Relaxed structures from a DFT study of these cases:
- a 2-atom Ni cluster on bare Ge(100), with buckled dimers (p(2×2))
- a single Ni adatom on bare Ge(100), with buckled dimers (p(2×2))
- a 3-atom Ni cluster on bare Ge(100), with buckled dimers (p(2×2))

They can include metastable forms and reference structures, such as a clean host or a free molecule. Learned potentials proposed many of the starting structures, and made any amorphous part.

A slab (Ge56H16Ni), relaxed in r2SCAN+rVV10 with the first 32 atoms held:
73
Lattice="11.3135 0 0 0 11.3135 0 0 0 28.2" pbc="T T F"
H 3.683 0.842 2.007
H 9.322 0.855 2
H 4.815 1.974 2.007
H 10.459 1.992 2
H 0.855 3.665 2
H 6.499 3.683 2.007
H 1.992 4.802 2
H 7.63 4.815 2.007
H 3.665 6.512 2
H 9.34 6.499 2.007
H 4.802 7.648 2
H 10.472 7.63 2.007
H 0.842 9.34 2.007
H 6.512 9.322 2
H 1.974 10.472 2.007
H 7.648 10.459 2
Ge 2.828 0 2.938
Ge 8.485 0 2.938
Ge 0 2.828 2.938
Ge 5.657 2.828 2.938
Ge 2.828 5.657 2.938
Ge 8.485 5.657 2.938
Ge 0 8.485 2.938
Ge 5.657 8.485 2.938
Ge 1.414 1.414 4.352
Ge 7.071 1.414 4.352
Ge 4.243 4.242 4.352
Ge 9.899 4.242 4.352
Ge 1.414 7.071 4.352
Ge 7.071 7.071 4.352
Ge 4.243 9.899 4.352
Ge 9.899 9.899 4.352
Ge 5.659 0.011 5.756
Ge 11.307 0.003 5.758
Ge 8.531 2.783 5.767
Ge 2.793 2.87 5.766
Ge 0.004 5.65 5.771
Ge 5.66 5.654 5.771
Ge 2.86 8.441 5.758
Ge 8.441 8.523 5.764
Ge 4.243 1.456 7.104
Ge 7.119 4.229 7.112
Ge 9.903 7.119 7.106
Ge 1.439 9.887 7.085
Ge 4.235 7.023 7.247
Ge 7.057 9.948 7.234
Ge 9.9 1.361 7.254
Ge 1.393 4.259 7.261
Ge 2.846 0.002 8.46
Ge 5.693 2.842 8.512
Ge 8.445 5.749 8.478
Ge 0.019 8.503 8.495
Ge 5.573 8.559 8.629
Ge 0.033 2.76 8.682
Ge 2.812 5.646 8.743
Ge 8.475 11.297 8.744
Ge 1.575 1.407 10.031
Ge 7.133 1.575 10.096
Ge 4.182 4.051 10.062
Ge 1.414 7.216 10.056
Ge 7.049 7.314 10.107
Ge 9.823 9.698 10.086
Ge 4.056 9.853 10.064
Ge 10.045 3.831 10.488
Ni 8.435 5.492 10.695
Ge 4.975 0.675 10.816
Ge 0.654 10.596 10.823
Ge 6.186 5.161 10.961
Ge 10.686 6.131 10.952
Ge 3.262 2.342 11.658
Ge 8.88 7.991 11.738
Ge 2.354 8.906 11.673
Ge 8.002 3.23 11.848

A slab (Ge56H16Ni), relaxed in r2SCAN+rVV10 with the first 32 atoms held:
73
Lattice="11.3135 0 0 0 11.3135 0 0 0 28.2" pbc="T T F"
H 3.683 0.842 2.007
H 9.322 0.855 2
H 4.815 1.974 2.007
H 10.459 1.992 2
H 0.855 3.665 2
H 6.499 3.683 2.007
H 1.992 4.802 2
H 7.63 4.815 2.007
H 3.665 6.512 2
H 9.34 6.499 2.007
H 4.802 7.648 2
H 10.472 7.63 2.007
H 0.842 9.34 2.007
H 6.512 9.322 2
H 1.974 10.472 2.007
H 7.648 10.459 2
Ge 2.828 0 2.938
Ge 8.485 0 2.938
Ge 0 2.828 2.938
Ge 5.657 2.828 2.938
Ge 2.828 5.657 2.938
Ge 8.485 5.657 2.938
Ge 0 8.485 2.938
Ge 5.657 8.485 2.938
Ge 1.414 1.414 4.352
Ge 7.071 1.414 4.352
Ge 4.243 4.242 4.352
Ge 9.899 4.242 4.352
Ge 1.414 7.071 4.352
Ge 7.071 7.071 4.352
Ge 4.243 9.899 4.352
Ge 9.899 9.899 4.352
Ge 5.655 -0.001 5.772
Ge 8.518 2.784 5.761
Ge 2.784 2.868 5.765
Ge 0.002 5.664 5.755
Ge 5.653 5.652 5.755
Ge 2.873 8.443 5.766
Ge 8.451 8.529 5.763
Ge 0.004 11.311 5.773
Ge 4.223 1.449 7.115
Ge 7.087 4.218 7.093
Ge 9.889 7.103 7.098
Ge 1.449 9.873 7.117
Ge 1.407 4.297 7.236
Ge 4.246 7.014 7.241
Ge 9.9 1.374 7.25
Ge 7.062 9.931 7.254
Ge 2.817 0.025 8.496
Ge 5.657 2.832 8.502
Ge 8.489 5.658 8.462
Ge 0.014 8.489 8.506
Ge 11.246 2.904 8.635
Ge 5.708 8.411 8.648
Ge 2.825 5.652 8.744
Ge 8.481 11.31 8.749
Ge 7.235 7.083 10.043
Ge 7.093 1.579 10.062
Ge 4.167 4.05 10.089
Ge 9.726 4.217 10.052
Ge 1.484 7.252 10.091
Ge 9.861 9.723 10.063
Ge 1.35 1.709 10.217
Ge 4.338 9.558 10.32
Ni 2.815 11.273 10.717
Ge 6.316 4.953 10.819
Ge 10.645 6.35 10.818
Ge 5.076 0.474 10.975
Ge 0.556 10.834 10.976
Ge 8.028 3.278 11.667
Ge 8.931 8.02 11.663
Ge 3.244 2.362 11.775
Ge 2.387 8.925 11.805

A slab (Ge56H16Ni), relaxed in r2SCAN+rVV10 with the first 32 atoms held:
73
Lattice="11.3135 0 0 0 11.3135 0 0 0 28.2" pbc="T T F"
H 3.683 0.842 2.007
H 9.322 0.855 2
H 4.815 1.974 2.007
H 10.459 1.992 2
H 0.855 3.665 2
H 6.499 3.683 2.007
H 1.992 4.802 2
H 7.63 4.815 2.007
H 3.665 6.512 2
H 9.34 6.499 2.007
H 4.802 7.648 2
H 10.472 7.63 2.007
H 0.842 9.34 2.007
H 6.512 9.322 2
H 1.974 10.472 2.007
H 7.648 10.459 2
Ge 2.828 0 2.938
Ge 8.485 0 2.938
Ge 0 2.828 2.938
Ge 5.657 2.828 2.938
Ge 2.828 5.657 2.938
Ge 8.485 5.657 2.938
Ge 0 8.485 2.938
Ge 5.657 8.485 2.938
Ge 1.414 1.414 4.352
Ge 7.071 1.414 4.352
Ge 4.243 4.242 4.352
Ge 9.899 4.242 4.352
Ge 1.414 7.071 4.352
Ge 7.071 7.071 4.352
Ge 4.243 9.899 4.352
Ge 9.899 9.899 4.352
Ge 5.667 0.004 5.749
Ge 11.301 0.012 5.754
Ge 8.533 2.783 5.764
Ge 2.792 2.866 5.765
Ge 0.008 5.646 5.768
Ge 5.656 5.66 5.763
Ge 2.862 8.441 5.753
Ge 8.436 8.526 5.758
Ge 4.26 1.458 7.097
Ge 7.126 4.242 7.101
Ge 9.907 7.129 7.095
Ge 1.451 9.902 7.072
Ge 4.235 7.026 7.246
Ge 7.054 9.942 7.238
Ge 9.899 1.365 7.264
Ge 1.39 4.25 7.263
Ge 2.867 0 8.45
Ge 5.707 2.848 8.494
Ge 8.429 5.78 8.46
Ge 0.024 8.526 8.473
Ge 5.576 8.551 8.635
Ge 0.02 2.77 8.697
Ge 2.811 5.641 8.73
Ge 8.472 11.292 8.742
Ge 1.576 1.384 10.012
Ge 4.181 4.037 10.042
Ge 1.375 7.196 10.017
Ge 7.094 1.545 10.089
Ge 7.03 7.287 10.126
Ge 9.828 9.696 10.089
Ge 4.035 9.831 10.068
Ge 10.086 3.783 10.57
Ni 8.419 5.421 10.664
Ge 4.932 0.661 10.808
Ge 0.662 10.574 10.816
Ge 6.18 5.125 10.936
Ge 10.643 6.127 10.885
Ge 3.246 2.334 11.65
Ge 8.881 7.98 11.735
Ge 2.323 8.871 11.664
Ge 7.996 3.183 11.859

A slab (Ge56H16Ni), relaxed in r2SCAN+rVV10 with the first 32 atoms held:
73
Lattice="11.3135 0 0 0 11.3135 0 0 0 28.2" pbc="T T F"
H 3.683 0.842 2.007
H 9.322 0.855 2
H 4.815 1.974 2.007
H 10.459 1.992 2
H 0.855 3.665 2
H 6.499 3.683 2.007
H 1.992 4.802 2
H 7.63 4.815 2.007
H 3.665 6.512 2
H 9.34 6.499 2.007
H 4.802 7.648 2
H 10.472 7.63 2.007
H 0.842 9.34 2.007
H 6.512 9.322 2
H 1.974 10.472 2.007
H 7.648 10.459 2
Ge 2.828 0 2.938
Ge 8.485 0 2.938
Ge 0 2.828 2.938
Ge 5.657 2.828 2.938
Ge 2.828 5.657 2.938
Ge 8.485 5.657 2.938
Ge 0 8.485 2.938
Ge 5.657 8.485 2.938
Ge 1.414 1.414 4.352
Ge 7.071 1.414 4.352
Ge 4.243 4.242 4.352
Ge 9.899 4.242 4.352
Ge 1.414 7.071 4.352
Ge 7.071 7.071 4.352
Ge 4.243 9.899 4.352
Ge 9.899 9.899 4.352
Ge 0.01 5.66 5.748
Ge 11.312 0.003 5.762
Ge 8.519 2.784 5.754
Ge 2.779 2.87 5.758
Ge 5.645 5.669 5.753
Ge 2.877 8.439 5.763
Ge 8.448 8.524 5.765
Ge 5.665 11.304 5.766
Ge 4.25 1.471 7.095
Ge 7.107 4.246 7.071
Ge 9.915 7.114 7.095
Ge 1.469 9.897 7.1
Ge 9.893 1.369 7.247
Ge 1.396 4.285 7.239
Ge 4.243 7.021 7.263
Ge 7.045 9.909 7.263
Ge 8.523 5.656 8.449
Ge 2.779 0.115 8.458
Ge 5.681 2.87 8.473
Ge 0.048 8.504 8.494
Ge 11.235 2.892 8.637
Ge 2.814 5.637 8.739
Ge 5.676 8.428 8.695
Ge 8.466 11.3 8.729
Ge 7.031 1.542 10.017
Ge 7.232 7.042 10.01
Ge 9.834 9.693 10.039
Ge 1.38 1.63 10.125
Ge 4.171 4.045 10.088
Ge 9.693 4.175 10.067
Ge 1.438 7.203 10.09
Ge 4.424 9.446 10.567
Ni 2.759 11.075 10.661
Ge 6.319 4.921 10.815
Ge 10.591 6.317 10.807
Ge 4.984 0.48 10.889
Ge 0.52 10.78 10.935
Ge 8.902 7.99 11.649
Ge 3.224 2.333 11.736
Ge 7.981 3.216 11.666
Ge 2.333 8.845 11.859

A slab (Ge56H16Ni), relaxed in PBEsol with the first 32 atoms held:
73
Lattice="11.3135 0 0 0 11.3135 0 0 0 28.2" pbc="T T F"
H 3.683 0.842 2.007
H 9.322 0.855 2
H 4.815 1.974 2.007
H 10.459 1.992 2
H 0.855 3.665 2
H 6.499 3.683 2.007
H 1.992 4.802 2
H 7.63 4.815 2.007
H 3.665 6.512 2
H 9.34 6.499 2.007
H 4.802 7.648 2
H 10.472 7.63 2.007
H 0.842 9.34 2.007
H 6.512 9.322 2
H 1.974 10.472 2.007
H 7.648 10.459 2
Ge 2.828 0 2.938
Ge 8.485 0 2.938
Ge 0 2.828 2.938
Ge 5.657 2.828 2.938
Ge 2.828 5.657 2.938
Ge 8.485 5.657 2.938
Ge 0 8.485 2.938
Ge 5.657 8.485 2.938
Ge 1.414 1.414 4.352
Ge 7.071 1.414 4.352
Ge 4.243 4.242 4.352
Ge 9.899 4.242 4.352
Ge 1.414 7.071 4.352
Ge 7.071 7.071 4.352
Ge 4.243 9.899 4.352
Ge 9.899 9.899 4.352
Ge 0.007 -0.001 5.769
Ge 8.522 2.779 5.758
Ge 2.773 2.875 5.764
Ge 0.005 5.666 5.753
Ge 5.65 5.665 5.76
Ge 2.878 8.434 5.769
Ge 8.447 8.525 5.771
Ge 5.661 11.311 5.772
Ge 4.264 1.497 7.108
Ge 7.135 4.26 7.086
Ge 9.932 7.135 7.115
Ge 1.494 9.913 7.117
Ge 9.892 1.358 7.25
Ge 1.389 4.292 7.246
Ge 4.237 7.006 7.269
Ge 7.038 9.908 7.266
Ge 2.801 0.139 8.488
Ge 5.694 2.9 8.504
Ge 8.544 5.675 8.481
Ge 0.071 8.524 8.521
Ge 11.213 2.901 8.635
Ge 5.664 8.422 8.693
Ge 8.46 11.293 8.737
Ge 2.805 5.63 8.761
Ge 7.033 1.54 10.031
Ge 7.202 7.029 10.026
Ge 1.361 1.607 10.098
Ge 4.112 4 10.13
Ge 9.669 4.141 10.105
Ge 1.431 7.2 10.118
Ge 9.786 9.655 10.056
Ge 4.397 9.416 10.569
Ni 2.724 11.057 10.709
Ge 6.283 4.881 10.797
Ge 10.557 6.31 10.789
Ge 4.961 0.463 10.853
Ge 0.483 10.754 10.921
Ge 7.949 3.204 11.705
Ge 8.869 7.961 11.682
Ge 3.188 2.255 11.763
Ge 2.312 8.854 11.892

A slab (Ge56H16Ni), relaxed in rev-vdW-DF2 with the first 32 atoms held:
73
Lattice="11.3135 0 0 0 11.3135 0 0 0 28.2" pbc="T T F"
H 3.683 0.842 2.007
H 9.322 0.855 2
H 4.815 1.974 2.007
H 10.459 1.992 2
H 0.855 3.665 2
H 6.499 3.683 2.007
H 1.992 4.802 2
H 7.63 4.815 2.007
H 3.665 6.512 2
H 9.34 6.499 2.007
H 4.802 7.648 2
H 10.472 7.63 2.007
H 0.842 9.34 2.007
H 6.512 9.322 2
H 1.974 10.472 2.007
H 7.648 10.459 2
Ge 2.828 0 2.938
Ge 8.485 0 2.938
Ge 0 2.828 2.938
Ge 5.657 2.828 2.938
Ge 2.828 5.657 2.938
Ge 8.485 5.657 2.938
Ge 0 8.485 2.938
Ge 5.657 8.485 2.938
Ge 1.414 1.414 4.352
Ge 7.071 1.414 4.352
Ge 4.243 4.242 4.352
Ge 9.899 4.242 4.352
Ge 1.414 7.071 4.352
Ge 7.071 7.071 4.352
Ge 4.243 9.899 4.352
Ge 9.899 9.899 4.352
Ge 0.007 -0.001 5.795
Ge 8.521 2.78 5.791
Ge 2.775 2.871 5.796
Ge 0.007 5.666 5.779
Ge 5.649 5.67 5.79
Ge 2.875 8.436 5.801
Ge 8.445 8.522 5.806
Ge 5.661 11.311 5.801
Ge 7.125 4.259 7.145
Ge 4.262 1.491 7.177
Ge 9.934 7.127 7.175
Ge 1.487 9.913 7.181
Ge 9.893 1.352 7.304
Ge 1.392 4.293 7.296
Ge 4.242 7.018 7.328
Ge 7.024 9.901 7.324
Ge 2.82 0.11 8.595
Ge 5.683 2.907 8.597
Ge 8.561 5.65 8.565
Ge 0.06 8.527 8.618
Ge 11.239 2.88 8.714
Ge 2.805 5.637 8.835
Ge 5.634 8.451 8.805
Ge 8.447 11.295 8.81
Ge 7.023 1.535 10.14
Ge 7.213 7.032 10.104
Ge 9.689 4.11 10.222
Ge 1.435 7.201 10.229
Ge 9.753 9.656 10.173
Ge 1.375 1.617 10.268
Ge 4.114 4.032 10.252
Ni 2.719 10.98 10.813
Ge 4.481 9.355 10.859
Ge 4.942 0.468 11.022
Ge 6.3 4.9 10.967
Ge 10.562 6.294 10.96
Ge 0.453 10.767 11.082
Ge 8.828 7.973 11.848
Ge 3.188 2.314 11.943
Ge 7.977 3.161 11.875
Ge 2.297 8.813 12.083

A slab (Ge56H16Ni2), relaxed in r2SCAN+rVV10 with the first 32 atoms held:
74
Lattice="11.3135 0 0 0 11.3135 0 0 0 28.2" pbc="T T F"
H 3.683 0.842 2.007
H 9.322 0.855 2
H 4.815 1.974 2.007
H 10.459 1.992 2
H 0.855 3.665 2
H 6.499 3.683 2.007
H 1.992 4.802 2
H 7.63 4.815 2.007
H 3.665 6.512 2
H 9.34 6.499 2.007
H 4.802 7.648 2
H 10.472 7.63 2.007
H 0.842 9.34 2.007
H 6.512 9.322 2
H 1.974 10.472 2.007
H 7.648 10.459 2
Ge 2.828 0 2.938
Ge 8.485 0 2.938
Ge 0 2.828 2.938
Ge 5.657 2.828 2.938
Ge 2.828 5.657 2.938
Ge 8.485 5.657 2.938
Ge 0 8.485 2.938
Ge 5.657 8.485 2.938
Ge 1.414 1.414 4.352
Ge 7.071 1.414 4.352
Ge 4.243 4.242 4.352
Ge 9.899 4.242 4.352
Ge 1.414 7.071 4.352
Ge 7.071 7.071 4.352
Ge 4.243 9.899 4.352
Ge 9.899 9.899 4.352
Ge 11.281 0.031 5.736
Ge 0.032 5.606 5.743
Ge 2.865 8.454 5.743
Ge 8.424 8.533 5.747
Ge 8.508 2.822 5.8
Ge 2.792 2.861 5.765
Ge 5.67 5.665 5.794
Ge 5.679 11.285 5.76
Ge 9.952 7.135 6.99
Ge 1.451 9.94 7.024
Ge 4.216 1.39 7.083
Ge 9.901 1.395 7.249
Ge 7.09 4.245 7.205
Ge 4.239 7.053 7.241
Ge 1.37 4.217 7.279
Ge 7.033 9.881 7.275
Ge 0.084 8.5 8.347
Ge 5.471 2.934 8.442
Ge 2.805 11.308 8.466
Ge 0 2.746 8.749
Ge 2.783 5.665 8.676
Ge 5.6 8.475 8.73
Ge 8.455 11.311 8.68
Ge 8.912 6.042 8.862
Ni 7.378 4.472 9.552
Ge 9.922 9.751 9.876
Ge 1.389 7.226 9.966
Ge 4.047 9.9 10.026
Ge 1.575 1.401 10.102
Ge 6.777 6.797 10.137
Ge 9.688 3.948 10.203
Ge 4.023 4.25 10.243
Ni 5.832 2.826 10.625
Ge 7.44 1.102 10.659
Ge 0.707 10.548 10.824
Ge 5.078 0.632 10.944
Ge 10.701 6.073 10.877
Ge 8.906 7.763 10.925
Ge 2.374 8.855 11.639
Ge 5.905 5.11 11.738
Ge 3.226 2.383 11.785
Ge 7.95 3.259 11.885

A slab (Ge56H16Ni2), relaxed in PBEsol with the first 32 atoms held:
74
Lattice="11.3135 0 0 0 11.3135 0 0 0 28.2" pbc="T T F"
H 3.683 0.842 2.007
H 9.322 0.855 2
H 4.815 1.974 2.007
H 10.459 1.992 2
H 0.855 3.665 2
H 6.499 3.683 2.007
H 1.992 4.802 2
H 7.63 4.815 2.007
H 3.665 6.512 2
H 9.34 6.499 2.007
H 4.802 7.648 2
H 10.472 7.63 2.007
H 0.842 9.34 2.007
H 6.512 9.322 2
H 1.974 10.472 2.007
H 7.648 10.459 2
Ge 2.828 0 2.938
Ge 8.485 0 2.938
Ge 0 2.828 2.938
Ge 5.657 2.828 2.938
Ge 2.828 5.657 2.938
Ge 8.485 5.657 2.938
Ge 0 8.485 2.938
Ge 5.657 8.485 2.938
Ge 1.414 1.414 4.352
Ge 7.071 1.414 4.352
Ge 4.243 4.242 4.352
Ge 9.899 4.242 4.352
Ge 1.414 7.071 4.352
Ge 7.071 7.071 4.352
Ge 4.243 9.899 4.352
Ge 9.899 9.899 4.352
Ge 11.289 0.025 5.739
Ge 0.033 5.604 5.746
Ge 2.863 8.456 5.749
Ge 8.42 8.536 5.749
Ge 8.513 2.822 5.804
Ge 2.797 2.857 5.776
Ge 5.674 5.659 5.802
Ge 5.679 11.284 5.766
Ge 9.941 7.129 6.995
Ge 4.233 1.398 7.107
Ge 1.453 9.939 7.051
Ge 9.917 1.396 7.248
Ge 7.11 4.256 7.224
Ge 4.239 7.053 7.241
Ge 1.363 4.208 7.285
Ge 7.023 9.872 7.283
Ge 0.061 8.5 8.373
Ge 2.811 0.005 8.502
Ge 5.476 2.957 8.482
Ge 2.764 5.681 8.667
Ge 5.598 8.459 8.748
Ge 8.462 11.312 8.661
Ge 0.005 2.738 8.771
Ge 8.882 6.019 8.862
Ni 7.35 4.426 9.593
Ge 9.902 9.761 9.91
Ge 1.379 7.225 9.986
Ge 4.024 9.862 10.05
Ge 1.605 1.434 10.15
Ge 9.661 3.921 10.22
Ge 4.014 4.282 10.237
Ge 6.749 6.76 10.16
Ge 7.424 1.144 10.592
Ni 5.759 2.804 10.696
Ge 0.724 10.555 10.801
Ge 10.685 6.057 10.866
Ge 8.885 7.75 10.939
Ge 5.076 0.589 10.965
Ge 2.35 8.847 11.671
Ge 3.289 2.406 11.818
Ge 5.887 5.087 11.786
Ge 7.909 3.249 11.908

A slab (Ge56H16Ni2), relaxed in rev-vdW-DF2 with the first 32 atoms held:
74
Lattice="11.3135 0 0 0 11.3135 0 0 0 28.2" pbc="T T F"
H 3.683 0.842 2.007
H 9.322 0.855 2
H 4.815 1.974 2.007
H 10.459 1.992 2
H 0.855 3.665 2
H 6.499 3.683 2.007
H 1.992 4.802 2
H 7.63 4.815 2.007
H 3.665 6.512 2
H 9.34 6.499 2.007
H 4.802 7.648 2
H 10.472 7.63 2.007
H 0.842 9.34 2.007
H 6.512 9.322 2
H 1.974 10.472 2.007
H 7.648 10.459 2
Ge 2.828 0 2.938
Ge 8.485 0 2.938
Ge 0 2.828 2.938
Ge 5.657 2.828 2.938
Ge 2.828 5.657 2.938
Ge 8.485 5.657 2.938
Ge 0 8.485 2.938
Ge 5.657 8.485 2.938
Ge 1.414 1.414 4.352
Ge 7.071 1.414 4.352
Ge 4.243 4.242 4.352
Ge 9.899 4.242 4.352
Ge 1.414 7.071 4.352
Ge 7.071 7.071 4.352
Ge 4.243 9.899 4.352
Ge 9.899 9.899 4.352
Ge 11.278 0.03 5.769
Ge 8.511 2.824 5.839
Ge 2.796 2.863 5.806
Ge 0.032 5.605 5.779
Ge 5.672 5.662 5.833
Ge 2.865 8.454 5.779
Ge 8.421 8.538 5.786
Ge 5.685 11.28 5.792
Ge 9.951 7.136 7.066
Ge 1.46 9.956 7.093
Ge 4.236 1.395 7.159
Ge 9.893 1.383 7.314
Ge 1.361 4.208 7.343
Ge 7.102 4.255 7.293
Ge 4.239 7.05 7.304
Ge 7.037 9.891 7.345
Ge 0.099 8.503 8.454
Ge 2.809 0.01 8.586
Ge 5.526 2.882 8.616
Ge 8.407 0.047 8.799
Ge 11.31 2.73 8.84
Ge 2.792 5.641 8.763
Ge 5.596 8.479 8.815
Ge 8.918 6.046 8.992
Ni 7.353 4.444 9.669
Ge 9.89 9.758 9.982
Ge 1.413 7.216 10.099
Ge 4.028 9.877 10.16
Ge 1.57 1.411 10.259
Ge 9.663 3.9 10.334
Ge 6.734 6.782 10.257
Ge 3.999 4.246 10.43
Ni 5.835 2.802 10.83
Ge 7.483 1.02 10.959
Ge 10.711 6.043 11.034
Ge 0.686 10.527 10.986
Ge 8.88 7.767 11.099
Ge 5.058 0.609 11.156
Ge 2.392 8.813 11.843
Ge 5.858 5.149 11.943
Ge 3.192 2.392 12.011
Ge 7.923 3.287 12.097

A slab (Ge56H16Ni3), relaxed in r2SCAN+rVV10 with the first 32 atoms held:
75
Lattice="11.3135 0 0 0 11.3135 0 0 0 28.2" pbc="T T F"
H 3.683 0.842 2.007
H 9.322 0.855 2
H 4.815 1.974 2.007
H 10.459 1.992 2
H 0.855 3.665 2
H 6.499 3.683 2.007
H 1.992 4.802 2
H 7.63 4.815 2.007
H 3.665 6.512 2
H 9.34 6.499 2.007
H 4.802 7.648 2
H 10.472 7.63 2.007
H 0.842 9.34 2.007
H 6.512 9.322 2
H 1.974 10.472 2.007
H 7.648 10.459 2
Ge 2.828 0 2.938
Ge 8.485 0 2.938
Ge 0 2.828 2.938
Ge 5.657 2.828 2.938
Ge 2.828 5.657 2.938
Ge 8.485 5.657 2.938
Ge 0 8.485 2.938
Ge 5.657 8.485 2.938
Ge 1.414 1.414 4.352
Ge 7.071 1.414 4.352
Ge 4.243 4.242 4.352
Ge 9.899 4.242 4.352
Ge 1.414 7.071 4.352
Ge 7.071 7.071 4.352
Ge 4.243 9.899 4.352
Ge 9.899 9.899 4.352
Ge 0.026 5.626 5.744
Ge 0.022 11.305 5.733
Ge 8.507 2.797 5.774
Ge 2.786 2.87 5.754
Ge 5.637 5.682 5.787
Ge 2.863 8.453 5.765
Ge 8.427 8.531 5.757
Ge 5.674 11.3 5.767
Ge 9.941 7.129 7.031
Ge 4.189 1.408 7.081
Ge 7.101 4.263 7.138
Ge 1.456 9.902 7.107
Ge 9.957 1.385 7.179
Ge 1.379 4.234 7.256
Ge 4.262 7.092 7.281
Ge 7.019 9.887 7.284
Ge 5.668 2.731 8.471
Ge 8.534 5.816 8.484
Ge 0.036 8.481 8.467
Ge 2.852 11.309 8.517
Ge 8.612 11.227 8.608
Ge 11.292 2.787 8.692
Ge 2.795 5.664 8.674
Ge 5.631 8.486 8.815
Ni 7.362 4.172 9.715
Ge 7.516 1.696 9.862
Ge 1.544 1.441 10.048
Ge 9.725 4.112 10.111
Ge 7.102 6.958 10.118
Ge 1.407 7.186 10.05
Ge 9.863 9.675 10.066
Ge 4.108 9.974 10.134
Ge 4.096 4.4 10.352
Ni 5.556 2.724 10.756
Ge 10.523 6.314 10.803
Ge 0.694 10.579 10.798
Ge 4.953 0.581 11.549
Ge 3.167 2.419 11.735
Ge 6.013 5.291 11.714
Ge 8.852 7.981 11.673
Ge 2.361 8.911 11.65
Ge 7.819 3.423 11.972
Ni 7.035 1.262 12.06

A slab (Ge56H16Ni3), relaxed in r2SCAN+rVV10 with the first 32 atoms held:
75
Lattice="11.3135 0 0 0 11.3135 0 0 0 28.2" pbc="T T F"
H 3.683 0.842 2.007
H 9.322 0.855 2
H 4.815 1.974 2.007
H 10.459 1.992 2
H 0.855 3.665 2
H 6.499 3.683 2.007
H 1.992 4.802 2
H 7.63 4.815 2.007
H 3.665 6.512 2
H 9.34 6.499 2.007
H 4.802 7.648 2
H 10.472 7.63 2.007
H 0.842 9.34 2.007
H 6.512 9.322 2
H 1.974 10.472 2.007
H 7.648 10.459 2
Ge 2.828 0 2.938
Ge 8.485 0 2.938
Ge 0 2.828 2.938
Ge 5.657 2.828 2.938
Ge 2.828 5.657 2.938
Ge 8.485 5.657 2.938
Ge 0 8.485 2.938
Ge 5.657 8.485 2.938
Ge 1.414 1.414 4.352
Ge 7.071 1.414 4.352
Ge 4.243 4.242 4.352
Ge 9.899 4.242 4.352
Ge 1.414 7.071 4.352
Ge 7.071 7.071 4.352
Ge 4.243 9.899 4.352
Ge 9.899 9.899 4.352
Ge 11.287 0.011 5.743
Ge 8.474 2.82 5.748
Ge 0.024 5.638 5.749
Ge 2.871 8.446 5.74
Ge 2.812 2.869 5.759
Ge 5.654 5.69 5.811
Ge 8.45 8.49 5.78
Ge 5.692 11.281 5.755
Ge 4.298 1.462 7.071
Ge 9.889 7.033 7.116
Ge 1.416 9.871 7.05
Ge 9.822 1.357 7.18
Ge 1.437 4.286 7.249
Ge 7.132 4.281 7.182
Ge 4.252 7.125 7.294
Ge 7.03 9.864 7.273
Ge 11.304 8.483 8.441
Ge 2.891 11.28 8.354
Ge 5.695 2.849 8.522
Ge 11.201 2.843 8.505
Ge 8.87 5.341 8.57
Ge 8.385 0.009 8.704
Ge 2.781 5.782 8.741
Ge 5.626 8.527 8.831
Ge 1.437 1.278 9.754
Ge 9.968 9.88 9.95
Ge 4.288 4.256 9.979
Ni 10.345 4.303 10.047
Ge 6.946 1.467 10.137
Ge 1.218 7.183 10.136
Ge 4.285 10.244 10.098
Ni 10.739 1.966 10.818
Ni 8.436 5.579 10.811
Ge 2.035 9.483 10.83
Ge 8.946 7.815 10.904
Ge 8.647 3.124 10.996
Ge 6.528 7.49 10.966
Ge 3.15 2.402 11.153
Ge 6.262 5.064 11.288
Ge 0.827 3.68 11.487
Ge 0.212 11.062 11.571
Ge 10.869 6.048 11.727
Ge 5.151 0.612 11.804

A slab (Ge56H16Ni3), relaxed in PBEsol with the first 32 atoms held:
75
Lattice="11.3135 0 0 0 11.3135 0 0 0 28.2" pbc="T T F"
H 3.683 0.842 2.007
H 9.322 0.855 2
H 4.815 1.974 2.007
H 10.459 1.992 2
H 0.855 3.665 2
H 6.499 3.683 2.007
H 1.992 4.802 2
H 7.63 4.815 2.007
H 3.665 6.512 2
H 9.34 6.499 2.007
H 4.802 7.648 2
H 10.472 7.63 2.007
H 0.842 9.34 2.007
H 6.512 9.322 2
H 1.974 10.472 2.007
H 7.648 10.459 2
Ge 2.828 0 2.938
Ge 8.485 0 2.938
Ge 0 2.828 2.938
Ge 5.657 2.828 2.938
Ge 2.828 5.657 2.938
Ge 8.485 5.657 2.938
Ge 0 8.485 2.938
Ge 5.657 8.485 2.938
Ge 1.414 1.414 4.352
Ge 7.071 1.414 4.352
Ge 4.243 4.242 4.352
Ge 9.899 4.242 4.352
Ge 1.414 7.071 4.352
Ge 7.071 7.071 4.352
Ge 4.243 9.899 4.352
Ge 9.899 9.899 4.352
Ge 0.029 5.623 5.746
Ge 0.027 11.302 5.737
Ge 8.505 2.799 5.785
Ge 2.781 2.874 5.758
Ge 5.644 5.677 5.791
Ge 2.866 8.452 5.769
Ge 8.422 8.538 5.765
Ge 5.672 11.302 5.773
Ge 9.952 7.139 7.033
Ge 4.18 1.408 7.091
Ge 1.461 9.903 7.122
Ge 9.959 1.379 7.183
Ge 7.11 4.273 7.167
Ge 1.367 4.227 7.268
Ge 4.266 7.09 7.281
Ge 7.012 9.89 7.3
Ge 5.664 2.734 8.486
Ge 8.56 5.832 8.518
Ge 0.045 8.483 8.491
Ge 2.851 11.311 8.547
Ge 8.617 11.226 8.621
Ge 11.283 2.778 8.711
Ge 2.793 5.665 8.67
Ge 5.63 8.475 8.826
Ni 7.333 4.224 9.736
Ge 7.56 1.737 9.878
Ge 1.558 1.461 10.088
Ge 7.1 6.958 10.147
Ge 1.42 7.181 10.072
Ge 9.854 9.666 10.093
Ge 9.697 4.064 10.16
Ge 4.104 9.951 10.152
Ge 4.119 4.414 10.341
Ni 5.571 2.732 10.779
Ge 10.504 6.31 10.777
Ge 0.715 10.568 10.781
Ge 4.972 0.577 11.536
Ge 6.013 5.288 11.747
Ge 8.856 7.97 11.708
Ge 2.36 8.905 11.685
Ge 3.21 2.43 11.767
Ge 7.816 3.431 12.013
Ni 7.052 1.261 12.066
